Relaxed structures from a DFT study of a Si dangling bond (backed by three O) near the interface of SiO2 on Si(001) (model 2)

They can include metastable forms and reference structures, such as a clean host or a free molecule. Learned potentials proposed many of the starting structures, and made any amorphous part.

A reaction's end (ClH7O84Si167), relaxed in HSE06:
259
Lattice="12.1738 0 0 0 12.1738 0 0.0833 -0.0539 29.9199" pbc="T T T"
H 12.11 8.163 0.085
Si 9.05 6.934 0.228
Si 7.027 10.739 0.587
Si 4.113 5.246 0.688
O 7.84 7.916 0.698
Si 0.941 0.411 0.854
O 8.606 5.561 0.956
O 3.9 6.797 1.084
Si 11.147 7.744 1.114
H 3.534 1.225 1.184
Si 10.062 3.004 1.154
O 2.05 11.427 1.174
Si 4.921 1.755 1.255
Si 0.019 4.089 1.261
Si 10.916 11.643 1.296
O 2.996 9.099 1.904
Si 7.319 8.833 1.971
Si 6.158 0.052 2.245
Si 1.138 2.334 2.327
Si 8.739 4.594 2.268
Si 4.749 3.759 2.388
Si 3.551 7.651 2.428
Si 9.931 1.141 2.527
Si 12.051 6.068 2.487
Si 10.996 9.647 2.485
Si 2.521 10.559 2.473
Si 5.593 8.003 3.526
Si 6.743 4.272 3.555
Si 9.037 9.187 3.638
Si 4.36 11.495 3.63
Si 7.935 0.66 3.663
Si 2.967 3.005 3.692
Si 1.801 6.677 3.71
Si 10.278 5.463 3.845
Si 0.641 10.216 3.839
Si 11.658 1.812 3.903
Si 6.134 6.127 4.905
Si 3.685 1.163 4.982
Si 7.314 2.48 5.004
Si 4.946 9.716 5.028
Si 8.497 10.991 5.03
Si 2.397 4.839 5.054
Si 9.643 7.354 5.058
Si 0.057 12.099 5.139
Si 10.977 3.658 5.171
Si 1.23 8.426 5.175
Si 4.295 5.48 6.307
Si 1.903 0.562 6.418
Si 5.492 1.83 6.353
Si 9.117 3.035 6.431
Si 7.859 6.705 6.407
Si 11.507 7.888 6.434
Si 3.11 9.094 6.403
Si 6.711 10.359 6.41
Si 10.342 11.536 6.405
Si 0.625 4.274 6.487
Si 6.103 0.013 7.734
Si 4.886 3.661 7.71
Si 3.687 7.273 7.737
Si 9.746 1.192 7.755
Si 1.257 2.398 7.762
Si 8.503 4.876 7.76
Si 12.148 6.091 7.813
Si 7.284 8.53 7.764
Si 10.944 9.727 7.777
Si 2.492 10.92 7.768
Si 7.929 0.584 9.098
Si 11.591 1.78 9.103
Si 3.073 3.038 9.101
Si 6.691 4.251 9.114
Si 10.321 5.464 9.141
Si 1.84 6.719 9.105
Si 5.47 7.919 9.12
Si 9.114 9.118 9.113
Si 0.628 10.334 9.099
Si 4.301 11.573 9.107
Si 7.296 2.39 10.444
Si 10.945 3.602 10.439
Si 2.448 4.878 10.43
Si 3.676 1.204 10.471
Si 6.103 6.103 10.457
Si 9.73 7.317 10.474
Si 1.231 8.538 10.484
Si 4.879 9.759 10.471
Si 8.534 10.945 10.47
Si 12.201 12.135 10.487
Si 0.603 4.263 11.748
Si 1.866 0.566 11.841
Si 5.494 1.791 11.84
Si 9.123 2.961 11.787
Si 4.276 5.484 11.787
Si 7.913 6.732 11.829
Si 11.551 7.944 11.826
Si 3.05 9.189 11.834
Si 6.703 10.372 11.817
Si 10.371 11.501 11.842
Si 1.253 2.453 13.077
Si 4.917 3.661 13.135
Si 8.503 4.823 13.059
Si 12.127 6.077 13.096
Si 3.684 7.336 13.102
Si 9.717 1.132 13.173
Si 7.354 8.604 13.187
Si 6.041 12.129 13.234
Si 10.988 9.723 13.291
Si 2.436 10.944 13.309
Si 1.798 6.753 14.345
Si 11.614 1.798 14.383
Si 3.079 3.053 14.427
Si 10.276 5.429 14.419
Si 6.749 4.261 14.496
Si 5.513 7.954 14.459
Si 7.882 0.517 14.562
Si 9.141 9.167 14.663
Si 0.612 10.343 14.726
Si 4.267 11.503 14.706
Si 2.558 4.99 15.628
Si 10.984 3.595 15.707
Si 7.412 2.437 15.821
Si 6.359 6.207 15.765
Si 9.403 7.113 15.822
Si 12.181 0.157 15.942
Si 3.652 1.304 15.878
Si 1.149 8.351 15.953
Si 4.841 9.555 16.053
Si 8.496 10.981 16.112
O 7.871 6.658 16.382
Si 0.625 4.475 16.866
Si 4.229 6.046 16.967
Si 5.535 2.003 17.114
Si 9.377 2.619 17.133
Si 11.474 7.269 17.096
Si 10.139 0.283 17.154
Si 1.808 0.93 17.292
Si 3.204 8.218 17.258
O 12.125 5.832 17.51
Si 6.726 9.936 17.46
O 5.314 3.358 17.981
O 5.875 0.835 18.173
H 2.203 11.984 18.183
Si 1.467 3.023 18.446
O 11.305 7.971 18.539
O 9.193 3.424 18.581
Si 4.277 4.418 18.628
O 3.004 8.497 18.871
Si 5.998 11.589 18.903
O 2.897 3.631 18.957
O 10.055 10.173 19.073
Si 7.247 8.439 19.339
Si 10.629 11.665 19.275
O 6.268 7.139 19.503
O 8.81 7.949 19.451
Si 10.264 8.655 19.536
O 0.488 2.988 19.735
O 4.614 11.325 19.695
O 12.175 11.709 19.795
O 4.896 4.937 20.024
O 7.228 11.691 19.955
Si 8.943 3.249 20.177
O 7.931 2 20.353
O 9.758 0.142 20.477
Si 2.941 8.301 20.481
H 6.968 9.278 20.525
Si 5.387 6.347 20.628
O 2.397 0.006 20.847
Si 8.214 0.477 20.754
H 4.207 2.092 20.784
O 10.338 2.914 20.907
O 1.441 7.898 20.929
H 4.917 2.184 20.982
O 8.249 4.488 20.956
O 4.068 7.232 20.97
O 10.987 8.684 20.967
Si 3.708 11.229 21.023
Si 11.925 2.79 21.148
O 3.25 9.701 21.203
Si 0.805 12.125 21.155
O 0.226 1.353 21.701
Si 12.203 7.929 21.722
O 11.704 6.402 21.829
O 6.3 5.946 21.913
O 0.136 3.883 22.254
Si 7.348 4.757 22.295
O 0.603 11.028 22.294
O 4.586 11.615 22.311
Cl 7.891 0.156 22.696
O 6.63 3.373 22.761
Si 11.999 5.294 22.951
O 0.131 8.668 23.167
O 8.249 5.21 23.567
Si 12.219 10.238 23.57
Si 4.643 -0.029 23.831
O 5.009 1.533 23.769
O 1.122 5.785 23.753
O 10.709 10.755 23.847
O 10.799 5.275 24.011
Si 6.114 2.64 24.117
O 3.186 11.907 24.486
Si 9.412 4.778 24.617
O 9.541 3.167 24.75
O 5.743 11.394 24.732
O 0.988 10.514 24.862
O 8.236 10.551 24.944
O 7.293 1.941 24.99
O 5.404 3.76 25.018
O 5.561 6.363 24.976
O 6.292 8.87 25.009
O 3.184 5.248 25.073
Si 9.739 11.092 25.099
Si 1.601 5.407 25.232
O 9.62 0.53 25.297
Si 8.83 1.933 25.507
Si 4.7 5.102 25.506
Si 6.73 10.356 25.451
Si 2.39 10.979 25.529
O 0.933 3.978 25.653
Si 6.013 7.585 25.924
O 3.286 9.701 25.949
O 9.176 5.457 26.071
O 1.215 6.618 26.238
O 10.386 10.209 26.28
O 2.884 2.454 26.55
Si 1.356 2.907 26.799
O 7.345 7.214 26.754
O 0.43 1.555 26.877
O 2.128 11.762 26.913
O 4.832 7.892 26.981
O 8.842 2.257 27.084
O 4.732 5.129 27.121
O 6.649 10.485 27.077
H 3.597 2.61 27.175
Si 8.259 6.001 27.29
Si 3.711 8.981 27.342
Si 1.071 7.417 27.637
O 12.015 8.503 27.57
Si 11.146 9.882 27.646
Si 0.901 0.235 27.727
O 7.297 4.781 27.771
O 2.413 8.263 27.976
O 12.028 11.204 27.961
O 5.415 2.888 28.099
O 1.163 3.686 28.183
Si 5.762 4.478 28.159
O 5.481 0.263 28.326
O 4.392 10.025 28.389
Si 5.805 10.839 28.434
O 9.125 6.568 28.542
O 9.283 0.155 28.55
Si 8.884 1.722 28.586
O 0.899 6.263 28.775
O 9.998 9.791 28.808
Si 5.853 1.655 29.068
O 1.29 0.759 29.212
O 7.445 1.809 29.307
Si 1.302 4.778 29.34
O 9.865 2.642 29.473
O 5.477 5.1 29.613
Si 9.388 11.096 29.63
O 2.864 4.731 29.813

A reaction's end (ClH5O84Si167), relaxed in HSE06:
257
Lattice="12.1738 0 0 0 12.1738 0 0.0833 -0.0539 29.9199" pbc="T T T"
H 12.105 8.162 0.091
Si 9.044 6.934 0.233
Si 7.021 10.739 0.59
Si 4.108 5.245 0.692
O 7.835 7.916 0.703
Si 0.936 0.41 0.858
O 8.601 5.561 0.96
O 3.894 6.796 1.089
Si 11.141 7.743 1.119
H 3.527 1.226 1.189
Si 10.056 3.004 1.157
O 2.044 11.426 1.179
Si 4.914 1.755 1.26
Si 0.014 4.089 1.265
Si 10.911 11.643 1.3
O 2.99 9.098 1.909
Si 7.313 8.833 1.975
Si 6.152 0.051 2.25
Si 1.133 2.333 2.332
Si 8.733 4.593 2.272
Si 4.743 3.759 2.393
Si 3.546 7.65 2.434
Si 9.926 1.14 2.531
Si 12.046 6.067 2.492
Si 10.991 9.646 2.49
Si 2.515 10.559 2.478
Si 5.587 8.002 3.531
Si 6.737 4.271 3.561
Si 9.031 9.186 3.643
Si 4.354 11.494 3.636
Si 7.93 0.658 3.668
Si 2.961 3.004 3.697
Si 1.795 6.675 3.715
Si 10.272 5.461 3.85
Si 0.636 10.215 3.844
Si 11.653 1.81 3.908
Si 6.128 6.126 4.911
Si 3.68 1.162 4.987
Si 7.308 2.478 5.009
Si 4.94 9.714 5.033
Si 8.492 10.989 5.036
Si 2.391 4.838 5.059
Si 9.637 7.353 5.063
Si 0.052 12.098 5.144
Si 10.972 3.656 5.177
Si 1.224 8.425 5.18
Si 4.29 5.478 6.312
Si 1.898 0.56 6.423
Si 5.487 1.828 6.358
Si 9.112 3.033 6.436
Si 7.854 6.703 6.413
Si 11.502 7.886 6.439
Si 3.104 9.092 6.409
Si 6.705 10.357 6.416
Si 10.337 11.535 6.411
Si 0.619 4.272 6.493
Si 6.098 0.011 7.739
Si 4.881 3.659 7.715
Si 3.682 7.27 7.743
Si 9.741 1.19 7.761
Si 1.252 2.396 7.768
Si 8.498 4.873 7.766
Si 12.142 6.089 7.819
Si 7.279 8.528 7.77
Si 10.939 9.725 7.782
Si 2.487 10.918 7.774
Si 7.924 0.581 9.105
Si 11.586 1.777 9.109
Si 3.068 3.035 9.107
Si 6.686 4.248 9.12
Si 10.316 5.462 9.147
Si 1.835 6.717 9.111
Si 5.465 7.916 9.126
Si 9.109 9.116 9.119
Si 0.623 10.332 9.105
Si 4.296 11.57 9.113
Si 10.941 3.6 10.446
Si 2.443 4.875 10.436
Si 3.672 1.201 10.477
Si 7.291 2.387 10.451
Si 6.099 6.1 10.464
Si 9.726 7.315 10.48
Si 1.227 8.535 10.491
Si 4.874 9.756 10.477
Si 8.529 10.942 10.477
Si 12.196 12.132 10.493
Si 1.862 0.562 11.848
Si 5.489 1.788 11.846
Si 9.119 2.957 11.793
Si 0.599 4.26 11.755
Si 4.271 5.481 11.793
Si 7.909 6.728 11.836
Si 11.547 7.94 11.832
Si 3.046 9.186 11.841
Si 6.699 10.368 11.824
Si 10.367 11.498 11.848
Si 1.25 2.45 13.084
Si 4.913 3.658 13.142
Si 8.5 4.82 13.067
Si 12.124 6.073 13.103
Si 3.679 7.332 13.109
Si 9.713 1.129 13.179
Si 7.35 8.6 13.195
Si 6.037 12.125 13.24
Si 10.983 9.72 13.298
Si 2.432 10.94 13.317
Si 11.611 1.794 14.39
Si 3.076 3.049 14.435
Si 10.273 5.425 14.427
Si 1.794 6.749 14.354
Si 6.745 4.259 14.502
Si 5.509 7.949 14.467
Si 7.877 0.513 14.568
Si 9.137 9.162 14.671
Si 0.607 10.338 14.734
Si 4.263 11.5 14.713
Si 2.555 4.986 15.636
Si 10.985 3.591 15.715
Si 7.409 2.434 15.826
Si 6.354 6.202 15.774
Si 9.399 7.108 15.83
Si 12.177 0.152 15.948
Si 3.65 1.3 15.888
Si 1.144 8.347 15.962
Si 4.835 9.551 16.06
Si 8.491 10.977 16.118
O 7.867 6.654 16.39
Si 0.626 4.469 16.877
Si 4.225 6.039 16.98
Si 5.535 2.001 17.122
Si 9.374 2.616 17.137
Si 11.469 7.262 17.106
Si 10.134 0.28 17.159
Si 1.804 0.923 17.299
Si 3.199 8.213 17.265
O 12.124 5.826 17.518
Si 6.72 9.932 17.466
O 5.315 3.353 17.995
O 5.881 0.835 18.181
H 2.198 11.973 18.186
Si 1.467 3.012 18.457
O 9.19 3.422 18.584
Si 4.273 4.407 18.641
O 11.296 7.958 18.552
O 2.998 8.497 18.877
Si 5.995 11.587 18.909
O 2.9 3.609 18.973
O 10.055 10.168 19.072
Si 7.235 8.434 19.346
Si 10.623 11.662 19.279
O 6.259 7.13 19.504
O 8.8 7.951 19.462
Si 10.256 8.652 19.544
O 0.482 2.982 19.742
O 4.605 11.337 19.695
O 12.169 11.71 19.8
O 4.888 4.926 20.041
O 7.221 11.684 19.966
Si 8.937 3.246 20.18
O 7.926 1.996 20.352
O 9.751 0.135 20.482
Si 2.937 8.302 20.487
H 6.949 9.27 20.532
Si 5.38 6.341 20.634
Si 8.208 0.474 20.759
O 2.389 0.01 20.851
O 10.332 2.911 20.912
O 1.436 7.904 20.938
O 8.244 4.486 20.957
O 4.061 7.229 20.974
O 10.98 8.686 20.975
Si 3.7 11.233 21.023
Si 11.918 2.788 21.154
O 3.252 9.702 21.206
Si 0.798 12.125 21.161
O 0.217 1.351 21.711
Si 12.196 7.931 21.729
O 11.7 6.403 21.833
O 6.297 5.948 21.918
O 0.129 3.883 22.258
Si 7.344 4.757 22.296
O 0.599 11.025 22.297
O 4.581 11.63 22.305
Cl 7.888 0.16 22.703
O 6.623 3.375 22.761
Si 11.993 5.295 22.955
O 0.123 8.668 23.175
O 8.244 5.209 23.569
Si 12.213 10.239 23.575
Si 4.637 -0.023 23.829
O 4.998 1.539 23.764
O 1.117 5.784 23.756
O 10.703 10.76 23.851
O 10.794 5.275 24.015
Si 6.106 2.643 24.116
O 3.181 11.907 24.485
Si 9.405 4.779 24.62
O 5.738 11.398 24.729
O 9.534 3.168 24.756
O 0.982 10.516 24.866
O 8.229 10.552 24.947
O 7.284 1.943 24.99
O 5.396 3.763 25.019
O 5.557 6.364 24.98
O 6.283 8.873 25.012
O 3.178 5.252 25.077
Si 9.732 11.094 25.103
Si 1.595 5.408 25.236
O 9.611 0.532 25.302
Si 8.82 1.934 25.511
Si 4.695 5.104 25.509
Si 6.722 10.36 25.451
Si 2.386 10.981 25.53
O 0.929 3.979 25.656
Si 6.008 7.588 25.928
O 3.281 9.703 25.951
O 9.169 5.461 26.074
O 1.207 6.619 26.241
O 10.38 10.211 26.284
O 2.879 2.455 26.556
Si 1.351 2.908 26.803
O 7.34 7.219 26.758
O 0.425 1.556 26.882
O 2.124 11.765 26.914
O 4.826 7.894 26.984
O 8.829 2.257 27.088
O 4.727 5.129 27.124
O 6.64 10.491 27.077
H 3.592 2.613 27.18
Si 8.253 6.004 27.293
Si 3.704 8.982 27.345
Si 1.064 7.418 27.64
O 12.008 8.503 27.574
Si 11.141 9.883 27.649
Si 0.898 0.236 27.73
O 7.291 4.784 27.775
O 2.406 8.265 27.978
O 12.025 11.204 27.964
O 5.411 2.89 28.104
O 1.157 3.688 28.187
Si 5.757 4.48 28.163
O 5.472 0.265 28.331
O 4.386 10.026 28.393
Si 5.798 10.841 28.437
O 9.12 6.569 28.546
O 9.278 0.156 28.554
Si 8.876 1.723 28.591
O 0.895 6.264 28.779
O 9.992 9.792 28.811
Si 5.846 1.657 29.074
O 1.286 0.758 29.216
O 7.438 1.807 29.314
Si 1.297 4.779 29.344
O 9.858 2.643 29.477
O 5.472 5.101 29.617
Si 9.382 11.096 29.634
O 2.859 4.731 29.818
